Relaxed surfaces of Cs12SiTe3F10 (Im-3m)

Miller indices refer to the conventional cell with roughly a = 11.8 Å. A slab's termination, or an adsorbate's site, needn't be the most stable one. Unless it was free, the lattice is the bulk crystal's, which may come from another functional.

A (110) slab (24 Cs, 20 F, 2 Si and 6 Te atoms), relaxed in r2SCAN with the first 26 atoms held:
52
Lattice="10.2304 0 0 -3.4101 9.6453 0 0 0 33.0861" pbc="T T F"
Cs 3.41 1.176 12.401
Cs -0.028 3.607 12.401
Cs 6.849 6.038 12.401
Cs 3.41 8.47 12.401
Cs 0 0 14.437
F 1.705 2.411 14.472
Te 6.82 2.411 14.472
Cs 3.41 4.823 14.507
Te 0 7.234 14.472
F 5.115 7.234 14.472
Cs 3.438 1.216 16.543
Cs 0 3.647 16.543
Cs 6.82 5.998 16.543
Cs 3.382 8.43 16.543
F 9.25 0.693 17.448
F -2.43 8.952 17.448
Si 0 0 18.649
F 5.115 0 18.649
F 0.98 1.386 18.649
Cs 6.792 2.431 18.649
F -1.705 4.823 18.649
Te 3.41 4.823 18.649
Cs 0.028 7.214 18.649
F 5.84 8.259 18.649
F 9.25 0.693 19.849
F -2.43 8.952 19.849
Cs 2.875 1.459 8.497
Cs 6.403 6.448 8.497
F 4.412 4.114 9.238
F 2.446 5.504 9.254
F 4.833 0.21 10.129
F 8.233 5.019 10.129
Cs 6.916 2.344 10.384
Si 3.411 4.822 10.44
Cs 0.118 7.151 10.427
F 2.434 3.432 10.476
F 4.396 6.206 10.476
Te -3.326 9.586 10.477
F 4.405 4.119 11.631
F 2.436 5.511 11.66
Cs 0.093 3.598 20.569
Cs 3.459 8.359 20.569
Cs 3.441 1.167 20.891
Cs 6.867 6.012 20.891
Te 6.851 2.39 22.617
Te 0.111 7.155 22.6
Cs 3.524 4.742 22.721
Cs -3.316 9.579 22.758
F 1.437 2.575 22.893
F 4.871 7.432 22.893
Cs -0.557 3.996 24.433
Cs 2.867 8.838 24.433

A (211) slab (36 Cs, 30 F, 3 Si and 9 Te atoms), relaxed in r2SCAN:
78
Lattice="10.2304 0 0 0 16.7061 0 0 0 30.888" pbc="T T F"
Cs 9.801 0.557 8.25
F 4.744 12.457 8.591
Te 0.466 4.003 8.778
Cs 3.741 10.035 9.158
F 5.868 16.684 9.371
Cs 3.605 14.654 9.588
Cs 3.484 2.075 9.773
Cs 3.341 6.17 9.767
F 7.939 15.601 10.017
F 7.715 1.296 10.187
Cs 7.261 4.399 10.262
F 1.588 16.673 10.444
Cs 6.692 12.369 10.555
F 1.868 8.407 10.71
Si 6.835 16.666 10.757
Te 6.679 8.342 10.917
F 5.957 15.336 11.361
F 5.741 1.012 11.529
Cs 10.206 6.398 11.751
Cs 10.216 10.288 11.822
Cs 10.218 14.753 12.04
Cs 0.06 2.104 12.05
F 7.793 16.655 12.166
F 8.574 12.511 12.932
F 8.517 4.235 12.95
Te 3.313 12.592 12.987
Te 3.425 4.108 13.12
Cs 3.417 8.441 13.116
Cs 3.345 16.663 13.17
F 9.224 8.4 14.077
Cs 6.776 2.169 14.183
Cs 6.753 6.236 14.204
Cs 6.811 10.459 14.221
Cs 6.792 14.538 14.234
F 0.969 7.192 14.732
F 0.966 9.599 14.731
Cs 0 4.299 15.444
Si 0 8.389 15.444
F 5.115 8.412 15.444
Cs 0 12.495 15.444
Te 0 16.619 15.444
F 5.115 16.663 15.444
F 9.261 7.192 16.156
F 9.265 9.599 16.157
Cs 3.454 2.169 16.705
Cs 3.478 6.236 16.684
Cs 3.419 10.459 16.667
Cs 3.439 14.538 16.654
F 1.006 8.4 16.811
Cs 6.885 16.663 17.719
Te 6.805 4.108 17.768
Cs 6.813 8.441 17.772
F 1.713 4.235 17.938
Te 6.917 12.592 17.901
F 1.657 12.511 17.956
F 2.438 16.655 18.722
Cs 10.17 2.104 18.838
Cs 0.012 14.753 18.848
Cs 0.025 6.398 19.137
Cs 0.015 10.288 19.066
F 4.489 1.012 19.359
F 4.274 15.336 19.527
Te 3.552 8.342 19.971
Si 3.396 16.666 20.131
F 8.362 8.407 20.178
Cs 3.538 12.369 20.333
F 8.642 16.673 20.444
Cs 2.97 4.399 20.626
F 2.515 1.296 20.701
F 2.292 15.601 20.871
Cs 6.747 2.075 21.115
Cs 6.889 6.17 21.121
Cs 6.625 14.654 21.3
F 4.362 16.684 21.517
Cs 6.49 10.035 21.73
Te 9.764 4.003 22.11
F 5.486 12.457 22.297
Cs 0.429 0.557 22.638

A (310) slab (36 Cs, 30 F, 3 Si and 9 Te atoms), relaxed in r2SCAN with the first 32 atoms held:
78
Lattice="11.813 0 0 -5.9065 18.678 0 0 0 27.6179" pbc="T T F"
Te 0 1.868 11.941
Te 5.907 1.868 11.941
F -2.953 11.207 11.941
Cs 0 11.238 11.926
F 2.953 11.207 11.941
Cs 5.907 11.176 11.957
F 0 8.008 12.199
Cs 2.978 4.646 12.867
Cs 8.835 4.646 12.867
Cs -2.929 14.001 12.898
Cs 2.929 14.001 12.898
F 0 5.861 13.272
F -1.698 7.471 13.809
Si 0 7.471 13.809
F 1.698 7.471 13.809
Te 5.907 7.471 13.809
F -2.953 16.81 13.809
Cs 0 16.795 13.778
F 2.953 16.81 13.809
Cs 5.907 16.826 13.84
F 0 9.082 14.346
Cs 2.929 0.942 14.72
Cs 8.884 0.942 14.72
Cs -2.978 10.296 14.751
Cs 2.978 10.296 14.751
F 0 6.934 15.419
Cs 0 3.705 15.692
F 2.953 3.736 15.677
F 8.86 3.736 15.677
Cs 5.907 3.767 15.661
Te 0 13.075 15.677
Te 5.907 13.075 15.677
F 9.227 0.259 8.378
Cs 5.838 18.331 8.421
F 5.947 15.448 8.634
Te 5.876 9.404 8.734
Cs -3.241 12.377 8.96
Cs 3.229 12.429 8.967
Cs 8.675 2.647 9.48
Cs 3.1 2.639 9.624
Cs 5.951 5.859 9.778
F 5.906 13.325 9.758
F 2.922 5.371 10.101
F 8.926 5.558 10.157
Si 5.933 14.951 10.242
Cs -0.022 5.486 10.286
F -4.178 14.913 10.255
F 4.237 14.978 10.259
Te -0.068 14.587 10.367
Cs 2.493 17.434 10.638
F 5.98 16.575 10.754
Cs -2.664 17.379 10.959
Cs 3.152 8.347 11.089
Cs 8.661 8.378 11.098
F 5.927 14.445 11.867
F 5.927 0.715 15.827
Cs 3.146 16.222 16.633
Cs 2.756 6.518 16.662
Cs 9.052 6.493 16.65
Cs -3.261 16.167 16.914
F 0.014 17.262 16.932
Te 11.749 0.118 17.144
Cs 5.941 9.354 17.223
F 4.23 0.224 17.44
F 7.628 0.191 17.43
Si 5.927 0.222 17.463
F 8.816 9.357 17.456
F 3.008 9.529 17.51
Cs -0.044 9.057 17.803
F 5.949 1.85 17.952
Cs 2.978 12.279 17.99
Cs -3.009 12.318 18.135
Cs 2.48 2.382 18.725
Cs 9.265 2.446 18.696
Te 0.016 5.417 18.998
F 0.025 18.385 19.062
F -2.485 14.714 19.244
Cs -0.028 15.508 19.285

A (110) slab (24 Cs, 20 F, 2 Si and 6 Te atoms), relaxed in r2SCAN with the first 34 atoms held:
52
Lattice="10.2304 0 0 -3.4101 9.6453 0 0 0 33.1556" pbc="T T F"
Si 0 0 12.401
F 5.115 0 12.401
F 0.98 1.386 12.401
Cs 6.792 2.431 12.401
F -1.705 4.823 12.401
Te 3.41 4.823 12.401
Cs 0.028 7.214 12.401
F 5.84 8.259 12.401
F 9.25 0.693 13.602
F -2.43 8.952 13.602
Cs 3.438 1.216 14.507
Cs 0 3.647 14.507
Cs 6.82 5.998 14.507
Cs 3.382 8.43 14.507
Cs 3.41 4.823 16.543
Cs 0 0 16.613
F 1.705 2.411 16.578
Te 6.82 2.411 16.578
Te 0 7.234 16.578
F 5.115 7.234 16.578
Cs 3.41 1.176 18.649
Cs -0.028 3.607 18.649
Cs 6.849 6.038 18.649
Cs 3.41 8.47 18.649
F 4.39 4.13 19.554
F 2.43 5.516 19.554
Te 0 0 20.754
F 5.115 0 20.754
Cs 6.849 2.391 20.754
F 2.43 3.437 20.754
F -1.705 4.823 20.754
Si 3.41 4.823 20.754
F 4.39 6.209 20.754
Cs -0.028 7.254 20.754
Cs 7.41 7.814 6.416
F 5.53 7.433 8.198
Te -0.025 7.134 8.6
Cs 3.441 7.938 9.958
Cs 3.27 0.896 10.315
Cs 6.846 6.247 10.328
Cs 0.317 3.819 10.385
F 9.247 0.717 11.209
F -2.42 8.955 11.216
F 4.401 4.132 21.94
F 2.427 5.54 21.947
Cs 3.436 1.425 22.828
Cs 6.68 5.719 22.84
Cs 3.727 8.642 22.771
Cs 0.031 3.116 23.197
Te 6.796 2.311 24.556
F 2.12 2.61 24.957
Cs 4 2.991 26.74

A (411) slab (48 Cs, 40 F, 4 Si and 12 Te atoms), relaxed in r2SCAN with the first 39 atoms held:
104
Lattice="16.7061 0 0 -8.3531 17.7195 0 0 0 27.5174" pbc="T T F"
F -1.2 7.038 12.053
F 1.2 7.038 12.053
Cs -6.247 16.76 12.332
Cs 6.247 16.76 12.332
Cs -2.106 16.743 12.378
Cs 2.106 16.743 12.378
F 8.353 14.348 12.837
F 0 0.984 13.045
F 8.353 0.984 13.045
Te -4.177 9.844 13.045
Te 4.177 9.844 13.045
Cs 8.353 9.811 13.034
Cs 0 9.877 13.057
F 0 5.341 13.254
Cs 6.247 2.945 13.712
Cs 10.459 2.945 13.712
Cs 2.106 2.929 13.759
Cs 14.6 2.929 13.759
F 7.153 12.65 14.037
F 9.553 12.65 14.037
F 4.177 4.922 14.437
F 12.53 4.922 14.437
Cs -4.142 13.782 14.437
Te 0 13.782 14.437
Cs 4.142 13.782 14.437
Si 8.353 13.782 14.437
F 7.153 14.914 14.838
F 9.553 14.914 14.838
Cs 6.247 6.915 15.116
Cs 10.459 6.915 15.116
Cs -2.106 6.899 15.162
Cs 2.106 6.899 15.162
F 8.353 4.504 15.621
Cs 0 0.033 15.841
Te 4.177 0 15.83
Te 12.53 0 15.83
F 0 8.86 15.83
F 8.353 8.86 15.83
Cs 0 17.687 15.818
F 0.013 14.42 7.81
Cs 5.614 4.697 8.414
Cs -4.601 16.41 8.716
Cs 4.633 16.424 8.665
F 0.052 17.112 8.662
F 4.28 7.037 9.012
F 12.507 7.357 9.046
F -1.652 15.538 9
Si 0.021 15.53 8.967
F 1.693 15.481 9.032
Te 8.374 15.835 9.232
Cs 2.039 8.63 9.692
Cs 10.29 8.593 9.828
Cs -2.039 8.728 9.759
Cs 6.23 8.822 9.91
Cs -0.062 2.072 10.086
F -0.002 6.483 10.057
Cs 8.592 2.198 10.232
F 0.083 10.821 10.332
F 8.323 10.801 10.368
Te 4.347 1.903 10.541
F -0.001 15.075 10.543
Te 12.444 1.74 10.68
Cs 10.321 12.882 10.923
Cs 6.423 12.96 10.913
Cs -2.051 12.755 11.149
Cs 12.552 5.522 11.183
Cs 2.08 12.777 11.151
F -1.206 4.758 11.264
F 1.194 4.761 11.264
Te 8.099 5.887 11.481
F -4.162 14.746 11.468
F 4.186 14.735 11.513
Si -0.01 5.887 11.646
Cs 4.025 5.809 11.7
F 8.355 13.233 16.066
Cs 6.042 10.671 16.404
Cs 10.706 10.697 16.392
F 7.194 2.789 16.815
F 9.604 2.795 16.778
Cs 2.009 10.784 16.768
Cs -2.001 10.862 16.813
F 4.372 12.945 17.136
F -4.257 12.992 17.15
Si 8.381 3.921 17.216
Te 0.043 3.695 17.26
Cs 4.383 4.188 17.338
Cs 12.472 4.282 17.284
F 7.194 5.061 17.631
F 9.596 5.061 17.574
Cs -6.18 14.908 17.666
Cs 6.244 14.901 17.672
Cs 1.939 14.392 17.845
Cs -1.845 14.61 17.89
Te 4.14 7.896 18.185
Te 12.555 7.911 18.205
F -0.001 12.414 18.227
F 0.248 16.554 18.491
F 8.405 16.953 18.63
Cs 0.027 7.321 18.676
Cs 8.395 7.526 18.701
F 8.435 3.355 18.802
Cs 2.263 1.139 18.886
Cs 14.696 1.179 18.923
Cs 10.036 0.999 19.088

A (110) slab (36 Cs, 30 F, 3 Si and 9 Te atoms), relaxed in r2SCAN with the first 32 atoms held:
78
Lattice="10.2304 0 0 -3.4101 9.6453 0 0 0 41.4392" pbc="T T F"
Cs 3.438 1.216 16.543
Cs 0 3.647 16.543
Cs 6.82 5.998 16.543
Cs 3.382 8.43 16.543
F 9.25 0.693 17.448
F -2.43 8.952 17.448
Si 0 0 18.649
F 5.115 0 18.649
F 0.98 1.386 18.649
Cs 6.792 2.431 18.649
F -1.705 4.823 18.649
Te 3.41 4.823 18.649
Cs 0.028 7.214 18.649
F 5.84 8.259 18.649
F 9.25 0.693 19.849
F -2.43 8.952 19.849
Cs 3.438 1.216 20.754
Cs 0 3.647 20.754
Cs 6.82 5.998 20.754
Cs 3.382 8.43 20.754
F 1.705 2.411 22.825
Te 6.82 2.411 22.825
Cs 3.41 4.823 22.79
Te 0 7.234 22.825
F 5.115 7.234 22.825
Cs 0 0 22.86
Cs 3.41 1.176 24.896
Cs -0.028 3.607 24.896
Cs 6.849 6.038 24.896
Cs 3.41 8.47 24.896
F 4.39 4.13 25.801
F 2.43 5.516 25.801
Cs 2.974 1.366 8.58
Cs 6.524 6.386 8.58
F 4.506 4.048 9.29
F 2.538 5.439 9.297
F 4.906 0.16 10.257
F 8.305 4.967 10.257
Cs 6.916 2.343 10.464
F 2.53 3.364 10.521
Si 3.5 4.759 10.486
F 4.492 6.138 10.521
Cs 0.155 7.124 10.545
Te -3.24 9.525 10.526
F 4.485 4.063 11.688
F 2.516 5.455 11.695
Cs 0.04 3.514 12.248
Cs 3.521 8.436 12.248
Cs 3.517 1.131 12.602
Cs 6.926 5.953 12.602
Cs 10.229 0.001 14.524
F 1.684 2.427 14.479
Te 6.877 2.371 14.49
Te 0.041 7.205 14.519
F 5.093 7.249 14.479
Cs 3.382 4.843 14.567
Cs 6.793 2.43 26.939
F 5.066 0.043 26.992
F 2.439 3.425 26.997
Si 3.415 4.819 26.998
F 8.468 4.855 26.992
F 4.404 6.204 26.997
Cs -0.038 7.261 26.977
Te -3.385 9.627 26.967
F 4.399 4.123 28.207
F 2.441 5.508 28.204
Cs 0.02 3.536 28.889
Cs 3.493 8.448 28.889
Cs 3.438 1.2 29.236
Cs 6.835 6.004 29.236
Te 6.926 2.337 30.921
Te 0.012 7.225 30.948
Cs 3.487 4.768 31.092
Cs -3.314 9.577 31.052
F 1.434 2.627 31.221
F 4.822 7.418 31.221
Cs -0.565 4.031 32.762
Cs 2.831 8.834 32.762
